Relaxed structures: MgTa on amorphous SiO2

The learned potential PET-MAD made the oxide and the electrode by melting and quenching. DFT then relaxed the atoms toward forces of 0.1 eV/Å.

A periodic stack of oxide and electrode (Mg30O68Si34Ta29), relaxed in r2SCAN:
161
Lattice="10.5 0 0 0 10.5 0 0 0 26.2927" pbc="T T T"
Si 2.18 7.214 0.065
O 1.765 5.642 0.151
O 6.372 7.735 0.247
O 8.249 3.31 0.326
O 8.758 8.955 0.44
Si 4.937 8.485 0.501
Si 2.695 2.444 0.737
O 6.366 1.565 1.098
Si 7.71 7.952 1.147
O 1.644 8.143 1.274
Si 7.751 2.307 1.534
O 8.507 6.566 1.532
O 1.928 1.311 1.583
O 3.312 3.542 1.751
O 8.874 1.171 1.897
O 4.63 8.566 2.085
O 7.187 8.473 2.584
O 10.389 9.424 2.685
Si 1.391 8.737 2.777
O 7.382 3.18 2.87
Si 9.609 0.316 3.102
Si 8.669 6.241 3.102
Si 1.847 1.052 3.185
Si 5.716 8.783 3.262
O 2.297 9.99 3.329
Si 3.409 3.563 3.365
O 9.673 5.013 3.619
O 0.317 1.241 3.694
O 1.816 7.48 3.724
O 5.884 10.313 3.713
O 4.948 3.567 3.818
O 2.603 4.877 3.831
O 2.755 2.17 3.928
O 7.234 6.013 3.852
O 9.488 7.306 4.093
O 8.518 0.044 4.249
Si 6.451 3.156 4.215
O 5.298 7.916 4.511
Si 2.311 6.239 4.657
Si 7.003 0.223 4.829
O 6.652 1.78 4.987
Si 9.983 5.975 4.958
O 6.832 4.115 5.494
Si 7.242 5.679 5.459
O 0.958 5.942 5.581
O 3.553 6.496 5.608
O 8.784 5.75 6.041
Si 4.827 7.511 6.057
O 6.852 9.949 6.21
O 6.235 6.526 6.379
Mg 10.013 1.701 7.473
Mg 3.301 2.762 7.534
Mg 8.184 9.332 7.563
Mg 5.63 0.301 7.714
Mg 6.468 3.29 7.779
Mg 1.138 6.433 8.448
Mg 4.048 8.217 8.533
Mg 2.264 0.229 8.613
Mg 6.799 6.504 8.787
Mg 9.168 4.529 8.962
Mg 4.174 5.026 9.283
Ta 7.895 1.184 9.515
Ta 10.106 10.222 9.652
Mg 0.935 2.905 9.908
Ta 9.389 7.5 10.167
Ta 6.784 9.111 10.156
Ta 1.532 8.494 10.558
Mg 3.75 2.458 10.725
Ta 6.934 4.129 10.7
Mg 3.988 10.024 10.939
Ta 4.828 7.161 11.176
Ta 1.94 5.865 11.287
Ta 6.472 1.399 11.675
Ta 1.153 0.475 11.822
Ta 9.146 2.108 11.846
Ta 9.724 4.933 11.986
Ta 8.722 9.731 11.979
Ta 7.542 6.737 12.179
Ta 4.569 4.763 12.282
Ta 1.547 3.173 12.774
Ta 5.977 9.166 12.788
Mg 10.482 7.711 12.861
Ta 3.068 7.903 13.097
Ta 7.114 3.806 13.352
Mg 4.137 1.213 13.549
Ta 1.543 5.5 14.008
Ta 10.139 0.318 14.115
Ta 7.461 0.863 14.188
Ta 5.593 6.574 14.202
Ta 9.71 3.229 14.298
Ta 8.787 5.9 14.595
Ta 8.086 8.551 14.673
Mg 4.06 4.02 15
Mg 2.231 9.886 15.048
Ta 5.11 9.179 15.239
Ta 0.428 7.549 15.63
Mg 1.642 2.226 15.687
Ta 3.196 7.005 15.777
Mg 6.85 4.306 16.294
Mg 5.033 1.504 16.436
Mg 0.281 4.819 16.635
Mg 8.894 1.999 16.743
Mg 10.244 9.905 17.023
Mg 5.931 7.147 17.088
Mg 7.162 9.963 17.224
Mg 8.795 7.147 17.469
Mg 3.6 9.344 17.666
Mg 4.029 4.779 17.824
Mg 1.55 7.089 18.179
O 3.363 9.585 19.886
O 3.278 1.893 20.149
O 4.551 4.391 20.099
O 7.816 0.206 20.282
O 5.019 7.15 20.338
O 9.884 8.855 20.511
O 5.783 2.108 20.72
Si 4.518 8.67 20.715
Si 2.894 0.451 20.781
Si 4.369 2.9 20.843
O 1.296 0.294 20.899
O 5.569 9.901 20.853
Si 6.497 0.717 21.099
Si 4.881 5.7 21.109
Si 8.547 9.562 21.184
Si 0.324 9.708 21.58
O 7.478 8.563 21.899
O 6.172 5.22 22.024
O 3.596 5.745 22.113
O 3.857 8.415 22.178
O 3.606 0.434 22.26
O 9.507 10.375 22.282
O 3.85 3.215 22.356
O 7.061 0.915 22.609
O 1.095 8.797 22.651
Si 3.544 4.564 23.241
Si 4.003 9.655 23.215
Si 6.828 8.465 23.406
Si 6.224 5.463 23.676
O 6.138 7.065 23.725
O 5.572 9.517 23.686
O 8.382 2.759 24.006
O 2.129 4.585 24.011
Si 7.443 1.446 24.084
O 4.832 4.801 24.231
Si 1.352 8.997 24.238
O 8.167 8.576 24.294
O 2.843 9.678 24.361
O 7.497 5.022 24.586
O 6.017 1.659 24.816
O 0.088 9.748 24.927
O 1.447 7.573 24.956
O 8.27 0.482 25.085
Si 8.592 3.918 25.13
O 10.119 4.519 25.114
Si 9.002 9.569 25.253
Si 1.238 4.502 25.388
O 1.597 3.076 26.041
Si 5.365 1.118 26.199
O 3.92 1.821 26.206
O 3.768 7.557 26.16
O 5.099 10.014 26.272

A periodic stack of oxide and electrode (Mg30O68Si34Ta29), relaxed in r2SCAN:
161
Lattice="10.5 0 0 0 10.5 0 0 0 27.302" pbc="T T T"
O 1.434 5.97 0.086
O 3.618 0.063 0.159
O 2.672 3.658 0.686
O 5.287 8.625 0.919
Si 6.692 7.854 1.046
O 10.024 7.541 1.171
Si 0.529 6.297 1.393
O 7.845 8.909 1.423
Si 4.244 9.76 1.387
O 10.224 4.897 1.627
O 1.674 1.396 1.863
O 10.086 10.12 1.92
O 2.999 8.932 2.024
Si 2.443 2.833 2.086
Si 9.314 8.707 2.06
O 6.569 6.669 2.181
O 5.013 0.355 2.298
Si 0.308 0.889 2.62
O 9.882 2.256 2.623
O 1.474 6.795 2.636
Si 10.377 3.802 2.827
O 3.813 2.57 2.881
O 4.037 6.607 2.897
Si 2.79 7.655 3
O 1.485 3.706 3.07
Si 5.524 6.993 3.376
Si 4.656 1.341 3.529
O 9.123 8.182 3.587
O 5.685 8.616 3.711
O 9.582 4.508 4.001
O 0.688 0.311 4.091
O 5.923 2.054 4.247
O 2.789 8.306 4.478
O 3.814 0.421 4.569
O 5.814 6.633 4.968
Si 8.963 8.041 5.197
O 7.314 4.271 5.318
Si 5.965 8.278 5.311
Si 3.38 9.561 5.348
O 8.296 1.837 5.364
Si 6.875 2.625 5.429
Si 8.88 4.822 5.394
O 9.025 6.446 5.62
Si 0.587 10.336 5.645
O 7.497 8.593 5.721
O 10.122 9.006 5.819
O 4.745 8.999 6.112
O 2.075 9.969 6.224
O 0.069 1.127 6.449
O 9.654 3.839 6.473
Si 9.255 2.061 6.739
O 6.209 2.625 6.899
Mg 6.064 4.614 7.337
Mg 10.134 4.138 8.411
Mg 7.365 1.741 8.502
Mg 0.538 7.186 8.771
Mg 2.799 4.747 8.926
Mg 4.643 2.312 9.301
Mg 8.36 6.423 9.581
Mg 5.442 5.869 9.843
Mg 8.687 9.585 9.971
Mg 1.633 9.848 10.034
Mg 1.793 2.355 10.082
Mg 2.846 7.105 10.458
Mg 5.245 8.924 10.499
Mg 9.515 1.956 10.674
Ta 0.297 5.06 10.96
Ta 6.564 1.048 11.234
Mg 7.351 4.112 11.442
Ta 0.036 7.743 11.554
Ta 3.835 0.803 11.661
Ta 4.215 3.54 12.077
Ta 7.64 7.599 12.18
Ta 0.864 0.445 12.712
Ta 1.352 3.289 12.743
Ta 4.926 6.516 12.676
Ta 2.726 8.806 12.768
Ta 8.412 10.354 12.818
Ta 1.936 6.07 12.997
Ta 5.601 9.69 13.269
Ta 9.141 2.64 13.42
Ta 9.541 5.629 13.493
Ta 6.139 2.16 13.701
Ta 3.173 1.623 14.026
Ta 10.182 8.527 14.028
Ta 6.816 5.101 14.198
Ta 3.934 4.59 14.532
Ta 7.303 7.975 14.745
Ta 4.135 7.62 14.957
Ta 0.118 1.294 15.234
Ta 7.829 0.68 15.307
Ta 0.857 4.195 15.258
Ta 2.052 9.694 15.277
Ta 1.418 6.907 15.675
Ta 8.649 3.611 15.831
Mg 4.924 0.018 15.978
Ta 9.061 6.33 16.068
Mg 5.807 2.96 16.506
Mg 2.871 2.366 16.68
Mg 5.998 6.001 16.732
Mg 9.753 9.16 16.716
Mg 3.19 5.225 17.404
Mg 6.906 8.743 17.553
Mg 3.208 8.271 17.785
Mg 8.859 1.414 17.924
Mg 1.398 0.194 18.027
Mg 0.367 3.628 18.027
Mg 8.009 4.713 18.469
Mg 0.431 6.779 18.483
O 0.285 1.634 19.014
Mg 4.73 10.488 19.017
Mg 5.201 6.908 19.468
Si 0.577 1.678 20.6
Si 10.049 4.332 20.592
O 8.274 4.517 20.57
O 2.171 2.036 20.834
O 4.666 0.784 20.979
O 5.783 5.748 21.108
O 0.269 0.198 21.18
O 10.204 2.831 21.32
O 4.357 3.449 21.438
O 10.435 7.98 21.389
Si 3.606 2.028 21.499
Si 7.351 5.324 21.627
O 10.449 5.35 21.879
O 8.19 6.606 22.093
Si 0.109 9.437 22.134
Si 5.118 4.639 22.209
Si 9.82 6.759 22.299
Si 4.674 0.157 22.546
O 6.646 4.325 22.747
O 4.006 9.194 22.684
O 3.627 1.363 23.002
O 9.233 9.561 23.016
O 1.397 9.342 23.113
O 4.136 5.234 23.307
O 6.064 0.248 23.36
Si 2.789 8.861 23.744
O 10.011 7.245 23.863
O 2.765 7.289 24.125
Si 9.078 8.531 24.279
O 7.615 7.877 24.441
O 10.314 1.511 24.516
Si 3.805 6.142 24.611
Si 6.218 0.346 24.996
O 5.176 6.888 25.047
O 3.126 9.708 25.065
O 7.693 0.939 25.36
Si 9.298 0.653 25.536
O 4.919 1.181 25.518
Si 6.41 7.82 25.505
O 9.465 9.513 25.53
O 3.191 5.144 25.735
O 6 9.381 25.654
O 2.227 1.528 25.823
Si 0.712 2.081 25.805
Si 3.473 0.517 25.944
O 0.919 3.681 26.031
O 10.1 1.343 26.824
Si 2.062 4.596 26.784
O 6.969 7.214 26.895

A periodic stack of oxide and electrode (Mg30O68Si34Ta29), relaxed in r2SCAN:
161
Lattice="10.5 0 0 0 10.5 0 0 0 27.5863" pbc="T T T"
Si 0.696 9.104 0.016
O 2.822 6.301 0.067
O 10.307 1.684 0.301
Si 2.187 4.832 0.251
Si 10.031 6.282 0.49
O 0.646 5.126 0.698
Si 2.905 2.223 1.415
O 2.833 3.855 1.39
O 5.438 7.853 1.369
O 0.366 9.86 1.424
Si 0.182 0.963 1.714
O 9.347 6.894 1.81
O 1.591 1.625 2.171
O 4.172 1.623 2.197
O 6.083 10.235 2.387
Si 5.909 8.632 2.708
O 9.513 1.163 2.826
Si 5.346 1.002 3.087
Si 8.629 7.022 3.224
O 7.346 8.016 3.208
O 6.281 2.277 3.492
O 8.148 5.498 3.554
O 4.73 8.491 3.841
O 9.624 3.33 4.287
O 9.765 7.406 4.331
Si 9.453 1.696 4.36
O 4.851 0.428 4.532
O 3.395 4.325 4.618
Si 8.663 4.539 4.718
O 2.474 9.92 4.734
Si 4.072 9.544 4.917
O 0.229 1.009 5.057
Si 6.672 2.496 5.054
O 8.005 1.484 5.159
O 7.342 3.941 5.464
O 1.279 5.909 5.453
Si 1.698 0.583 5.611
O 2.668 1.913 5.614
Si 3.694 3.139 5.742
Si 2.81 5.42 5.73
Si 10.375 6.724 5.692
O 5.254 2.645 5.886
O 9.295 5.451 5.924
O 3.707 6.722 5.947
O 4.304 9.145 6.485
O 3.144 4.218 6.925
O 10.319 7.746 6.908
O 1.502 0.104 7.118
Si 3.65 7.69 7.363
Mg 8.008 4.93 7.519
Mg 1.193 8.818 8.005
Mg 9.013 7.794 8.503
Mg 1.845 1.416 8.563
Mg 4.433 10.217 8.614
Mg 5.926 7.114 8.773
Mg 3.309 4.382 9.027
Mg 0.54 5.52 9.259
Mg 9.085 2.969 9.517
Mg 6.05 3.515 9.453
Ta 3.007 7.381 9.791
Ta 7.992 5.568 10.27
Mg 9.633 0.138 10.665
Mg 6.798 0.876 10.795
Ta 2.208 9.978 10.769
Ta 3.856 1.772 10.959
Mg 0.994 2.594 10.961
Ta 7.607 8.136 11.005
Ta 0.119 7.935 11.11
Ta 4.84 9.257 11.268
Ta 5.149 6.384 11.382
Ta 2.927 4.691 11.934
Ta 10.471 5.232 12.058
Ta 5.579 3.508 12.225
Ta 8.463 2.988 12.429
Ta 2.634 7.633 12.567
Ta 7.543 6.08 12.892
Ta 0.628 9.914 13.23
Ta 3.292 0.101 13.26
Ta 8.171 9.47 13.354
Ta 6.041 0.984 13.725
Mg 0.907 2.569 13.682
Ta 10.165 7.353 13.823
Ta 5.45 8.411 13.804
Ta 4.462 5.807 14.04
Mg 3.815 2.93 14.538
Ta 6.804 3.88 14.472
Ta 1.654 5.413 14.527
Ta 9.463 4.578 14.565
Ta 8.709 1.358 14.753
Ta 2.211 8.247 15.06
Ta 7.593 6.98 15.359
Ta 7.035 9.771 15.838
Mg 1.403 0.762 15.862
Mg 9.859 9.245 15.863
Mg 4.175 10.469 16.032
Mg 6.306 2.011 16.548
Ta 10.382 6.427 16.502
Mg 4.939 7.756 16.679
Mg 0.582 3.51 16.779
Mg 5.333 4.869 16.766
Mg 8.266 4.518 17.218
Mg 2.601 5.806 17.32
Mg 3.445 2.627 17.708
Mg 8.898 0.785 17.83
Mg 1.617 8.659 17.798
Mg 8.05 7.902 18.018
Mg 5.842 0.053 18.685
Mg 10.411 6.328 19.318
O 5.522 1.081 20.26
Si 8.927 0.516 20.518
O 9.576 2.069 20.754
O 10.051 9.907 21.189
O 10.37 7.155 21.296
O 0.127 4.488 21.44
O 7.693 0.457 21.633
Si 6.062 0.622 21.669
Si 9.904 3.059 21.941
O 5.377 9.64 21.965
Si 10.118 8.629 22.141
Si 0.228 5.872 22.298
O 8.613 3.544 22.846
O 1.685 6.155 22.931
O 8.703 8.433 22.89
O 5.684 1.511 23.03
O 0.391 2.307 22.999
O 3.563 8.021 23.124
O 0.907 8.62 23.157
Si 4.876 8.951 23.325
O 9.557 5.894 23.404
Si 2.093 7.585 23.629
O 6.157 8.061 23.841
Si 8.929 4.558 24.081
Si 7.713 8.443 24.155
O 4.449 10.144 24.364
Si 5.046 1.169 24.478
Si 0.181 2.439 24.594
O 7.727 9.921 24.796
O 10.2 3.959 24.915
O 3.984 2.295 24.973
O 7.656 4.921 25.001
O 9.499 1.549 25.233
O 2.108 7.388 25.236
O 1.497 1.936 25.332
O 8.25 7.437 25.3
O 6.056 1.117 25.757
Si 2.805 2.519 26.047
Si 7.786 6.122 26.102
Si 7.054 10.434 26.178
O 2.468 4.067 26.424
O 4.408 7.85 26.404
O 0.039 10 26.436
Si 9.648 0.835 26.663
Si 2.858 7.585 26.659
O 6.478 6.462 26.972
O 6.465 9.183 26.988
O 8.922 5.632 27.125
O 8.165 0.514 27.184
O 0.14 7.606 27.402
Si 5.699 7.832 27.352
O 2.287 8.908 27.414
O 3.028 1.732 27.454

A periodic stack of oxide and electrode (Mg30O68Si34Ta29), relaxed in r2SCAN:
161
Lattice="10.5 0 0 0 10.5 0 0 0 26.6714" pbc="T T T"
Si 7.589 3.822 0.038
O 6.271 4.755 0.116
O 3.722 8.521 0.119
O 0.228 2.521 0.571
Si 4.792 5.133 0.648
O 8.9 4.509 0.697
O 8.379 8.748 0.717
O 2.8 2.026 0.923
O 7.348 2.488 0.938
O 0.933 4.954 1.235
Si 10.237 3.862 1.322
O 4.771 6.532 1.482
Si 3.691 7.737 1.552
O 4.306 3.997 1.679
O 2.208 7.171 1.848
O 5.172 1.501 1.931
Si 3.879 2.482 2.02
O 10.055 7.041 2.034
Si 9.241 8.434 2.036
Si 0.958 6.248 2.21
O 10.351 9.592 2.221
Si 6.671 1.978 2.309
O 4.036 8.727 2.779
O 9.983 3.612 2.928
O 7.611 0.835 2.997
O 1.244 1.048 3.228
O 8.222 8.488 3.319
O 6.493 3.144 3.462
O 3.335 2.459 3.554
Si 0.436 10.204 3.582
O 1.021 5.607 3.724
O 7.645 5.966 3.722
Si 0.245 4.259 4.21
Si 7.387 7.505 4.263
Si 4.578 8.921 4.278
Si 2.078 1.853 4.368
O 1.324 9.172 4.437
Si 8.273 0.743 4.493
O 5.864 7.93 4.486
O 5.017 10.46 4.477
O 9.724 0.125 4.561
O 1.196 3.143 4.899
Si 6.839 2.997 5.041
O 8.297 2.262 5.093
Si 8.151 5.473 5.201
O 9.618 4.766 5.333
O 3.547 8.677 5.533
O 7.341 10.405 5.521
O 2.359 0.794 5.589
Si 5.804 0.414 5.833
O 5.791 2.058 5.838
O 7.04 4.436 5.764
O 8.063 7.049 5.774
Si 2.088 9.571 5.885
O 5.3 10.235 7.172
Mg 9.531 3.998 7.703
Mg 4.38 8.493 7.741
Mg 8.404 7.419 8.062
Mg 1.488 1.554 8.175
Mg 1.322 8.7 8.566
Mg 9.078 0.124 8.694
Mg 3.025 4.15 8.74
Mg 5.907 5.85 8.879
Mg 5.756 0.304 9.026
Mg 7.183 2.819 9.595
Mg 0.732 5.853 9.592
Ta 10.001 3.028 10.259
Ta 8.45 5.409 10.34
Ta 3.53 1.56 10.512
Ta 3.598 6.627 10.492
Ta 3.596 9.425 10.535
Ta 6.38 8.504 10.727
Mg 0.787 0.143 10.752
Ta 9.278 8.023 10.839
Ta 4.768 3.941 11.01
Mg 8.198 0.401 11.362
Ta 2.037 3.223 11.666
Ta 6.099 6.174 11.862
Ta 1.491 7.869 12.059
Ta 5.498 0.481 12.221
Ta 0.101 4.982 12.315
Mg 7.447 3.42 12.534
Ta 10.155 1.94 12.822
Ta 4.106 8.333 12.913
Ta 2.458 0.458 13.105
Ta 8.663 6.61 13.122
Mg 3.383 5.451 13.188
Ta 10.02 9.463 13.194
Ta 6.95 8.732 13.495
Ta 4.34 2.666 13.556
Ta 7.713 0.833 14.273
Ta 1.672 3.339 14.321
Ta 0.935 6.368 14.477
Mg 6.183 5.585 14.74
Ta 4.753 10.206 14.828
Mg 9.179 3.892 14.88
Ta 1.833 8.94 15.023
Ta 10.486 0.825 15.158
Ta 4.013 7.365 15.516
Mg 9.236 8.351 15.687
Mg 6.078 2.824 15.921
Mg 2.805 1.337 16.112
Ta 3.363 4.462 16.089
Mg 6.398 8.789 16.742
Mg 0.814 3.321 17.129
Mg 8.345 0.964 17.17
Mg 1.766 6.658 17.343
Ta 3.45 9.072 17.487
Mg 0.558 9.832 17.61
Mg 5.199 0.913 17.847
Mg 5.203 6.015 17.84
Si 3.806 3.424 18.723
O 6.726 5.204 18.671
Mg 2.594 0.838 19.332
Mg 5.148 8.988 19.68
O 2.425 2.926 19.922
O 4.988 3.707 19.929
Mg 2.006 8.427 19.93
Si 6.519 4.339 19.975
O 7.643 3.115 20.199
O 10.294 3.224 20.708
O 1.125 0.913 20.905
Si 1.26 2.57 21.019
Si 8.838 2.555 21.141
O 0.424 8.958 21.09
O 9.129 0.954 21.168
O 6.667 5.333 21.308
O 8.763 7.045 21.387
Si 10.368 0.038 21.828
Si 9.863 8.05 22.036
Si 7.549 6.308 22.221
O 1.685 2.866 22.538
O 9.254 9.41 22.627
O 8.463 2.956 22.668
O 6.683 7.542 22.883
O 0.221 7.119 23.072
O 0.5 0.511 23.314
O 8.178 5.469 23.459
O 2.454 4.944 23.712
Si 8.75 4.005 23.846
Si 1.418 3.709 23.87
O 10.358 4.113 24.043
Si 6.346 8.321 24.255
O 4.959 9.246 24.272
O 3.361 7.239 24.432
Si 0.433 7.446 24.653
O 1.204 8.868 24.715
Si 0.586 10.358 24.793
O 7.487 9.227 24.888
Si 2.73 5.873 24.987
O 7.979 3.488 25.179
O 1.9 3.088 25.282
Si 4.324 8.157 25.329
O 5.757 7.328 25.441
O 9.496 7.612 25.369
O 1.248 6.332 25.494
O 9.682 10.272 25.605
O 1.554 0.649 25.8
Si 8.753 8.98 25.823
O 3.693 5.255 26.126
Si 1.619 2.079 26.507

A periodic stack of oxide and electrode (Mg30O68Si34Ta29), relaxed in r2SCAN:
161
Lattice="10.5 0 0 0 10.5 0 0 0 27.0483" pbc="T T T"
Si 0.953 6.19 0.194
O 1.645 2.004 0.482
Si 0.641 3.299 0.611
O 7.774 9.768 0.598
O 5.162 8.183 0.986
O 0.989 4.806 1.058
O 1.168 9.976 1.073
O 0.648 7.397 1.237
Si 5.832 5.207 1.273
O 7.071 6.301 1.501
O 4.367 5.847 1.598
O 9.99 2.879 1.696
Si 1.33 8.651 2.004
Si 4.301 7.407 2.123
Si 7.679 9.953 2.186
O 2.852 8.136 2.275
O 6.281 0.314 2.419
O 9.093 0.168 2.587
O 6.382 4.319 2.568
O 9.025 5.029 2.891
Si 7.5 5.521 2.892
Si 9.764 3.634 3.107
O 7.518 8.677 3.186
O 0.572 9.117 3.39
O 5.055 7.455 3.533
Si 10.28 0.018 3.692
O 0.929 1.213 3.761
O 0.713 3.839 3.828
Si 5.65 0.473 3.884
O 4.185 1.056 4.222
O 8.916 2.718 4.15
O 7.262 6.392 4.213
Si 6.487 7.877 4.226
O 6.717 1.364 4.7
Si 1.216 2.559 4.665
O 5.64 9.53 4.67
O 9.466 0.264 5.117
O 2.701 2.868 5.184
Si 9.185 1.84 5.487
Si 3.691 1.662 5.681
O 0.198 2.354 6
O 6.478 7.881 5.96
Si 6.556 1.492 6.306
Si 5.459 9.186 6.427
O 5.071 2.165 6.481
O 2.765 0.782 6.647
O 8.038 2.141 6.624
O 6.557 10.474 6.946
Mg 7.243 6.629 7.378
Mg 1.103 1.748 7.797
Mg 10.246 6.257 7.914
Mg 3.181 9.866 8.031
Mg 8.578 3.991 8.847
Mg 2.648 6.093 8.851
Mg 7.344 10.194 8.85
Mg 10.351 9.29 9.024
Mg 3.611 2.963 9.333
Mg 5.059 7.893 9.998
Mg 5.823 5.057 10.277
Mg 8.018 7.025 10.329
Ta 1.491 0.894 10.534
Ta 0.861 3.675 10.543
Ta 9.426 1.608 10.634
Mg 6.493 2.096 10.58
Ta 2.371 8.602 10.738
Ta 4.058 0.218 10.838
Mg 0.297 6.497 10.806
Ta 3.213 5.912 11.596
Mg 6.964 9.576 11.615
Ta 8.841 4.108 11.779
Mg 10.075 9.568 11.92
Ta 3.006 2.813 12.055
Mg 5.782 3.83 12.945
Ta 5.196 0.933 13.044
Ta 4.32 8.607 13.04
Ta 8.08 1.526 13.116
Ta 1.542 7.635 13.134
Ta 0.806 4.73 13.238
Mg 9.101 6.937 13.236
Ta 2.34 0.035 13.255
Ta 0.38 2.071 13.303
Ta 6.192 6.69 13.338
Ta 3.559 5.88 14.213
Ta 8.629 4.116 14.39
Ta 6.886 9.427 14.438
Mg 10.106 9.388 14.645
Ta 3.235 2.737 14.802
Ta 6.341 1.911 15.24
Ta 2.469 8.446 15.506
Ta 4.303 10.488 15.511
Mg 5.763 4.758 15.6
Mg 0.432 6.309 15.82
Ta 5.099 7.711 15.78
Ta 1.552 0.794 15.865
Mg 9.018 1.124 16.026
Ta 0.27 3.424 16.045
Mg 7.916 7.027 15.999
Ta 2.903 4.712 16.731
Ta 4.594 2.432 17.194
Mg 6.566 10.181 17.279
Mg 0.221 9.112 17.435
Mg 7.889 3.743 17.464
Ta 2.013 2.502 17.995
Mg 2.851 7.246 18.145
Mg 3.298 10.211 18.1
Si 0.02 4.114 18.438
Mg 5.57 5.545 18.355
O 7.3 4.974 19.161
Mg 2.687 4.638 19.694
O 2.064 6.635 19.792
O 9.672 4.232 19.927
O 2.151 2.661 20.151
Si 8.262 4.92 20.455
O 8.724 6.363 21.106
Si 2.16 6.792 21.361
O 9.808 8.759 21.438
O 2.851 0.449 21.497
O 0.389 1.102 21.515
Si 1.911 1.816 21.476
O 7.447 4.125 21.676
O 2.994 5.35 21.679
O 2.908 8.191 21.781
O 0.738 6.638 22.093
Si 9.72 7.218 22.055
Si 10.266 10.193 22.14
Si 2.606 9.652 22.441
O 4.883 3.737 22.573
O 2.366 2.916 22.683
O 8.858 0.087 22.814
Si 6.492 3.515 22.841
Si 3.351 4.234 22.854
O 6.885 1.927 23.047
O 1.058 9.671 22.988
O 9.24 7.037 23.605
Si 8.103 1.132 23.769
O 3.472 9.902 23.779
O 9.236 2.204 24.24
O 3.161 5.159 24.207
O 6.704 4.222 24.276
O 2.321 7.819 24.736
O 7.677 0.341 25.129
Si 2.72 9.382 25.118
Si 3.122 6.455 25.21
Si 9.137 6.933 25.223
O 4.623 6.925 25.614
O 1.592 10.433 25.625
O 7.979 5.897 25.699
O 8.899 8.469 25.696
O 6.33 8.779 25.718
Si 9.401 2.435 25.826
Si 7.192 4.483 25.782
O 10.454 6.378 25.988
O 0.085 3.485 26.141
Si 7.717 9.504 26.061
O 8.044 3.19 26.322
O 3.796 9.347 26.305
Si 5.005 8.284 26.435
O 9.932 1.05 26.573
O 2.429 6.102 26.609
O 5.948 4.583 26.839
Si 0.973 0.597 26.974
